Relaxed crystal structures

TaS (P63/mmc), relaxed in r2SCAN:
{"group": "P6_3/mmc", "cell": {"a": 3.25, "c": 6.686}, "sites": [["Ta", "2a", 0, 0, 0], ["S", "2c", "1/3", "2/3", 0.25]]}

NbS (R-3m), relaxed in r2SCAN:
{"group": "R-3m", "cell": {"a": 3.285, "c": 30.396}, "sites": [["Nb", "3b", 0, 0, 0.5], ["Nb", "6c", 0, 0, 0.3931], ["S", "3a", 0, 0, 0], ["S", "6c", 0, 0, 0.2212]]}

NbS (I41md), relaxed in r2SCAN:
{"group": "I4_1md", "cell": {"a": 3.323, "c": 11.313}, "sites": [["Nb", "4a", 0, 0, 0], ["S", "4a", 0, 0, 0.4209]]}

ZrS (I41md), relaxed in r2SCAN:
{"group": "I4_1md", "cell": {"a": 3.445, "c": 12.059}, "sites": [["Zr", "4a", 0, 0, 0], ["S", "4a", 0, 0, 0.4165]]}

InS (Fm-3m), relaxed in PBEsol:
{"group": "Fm-3m", "cell": {"a": 5.587}, "sites": [["In", "4a", 0, 0, 0], ["S", "4b", 0.5, 0.5, 0.5]]}
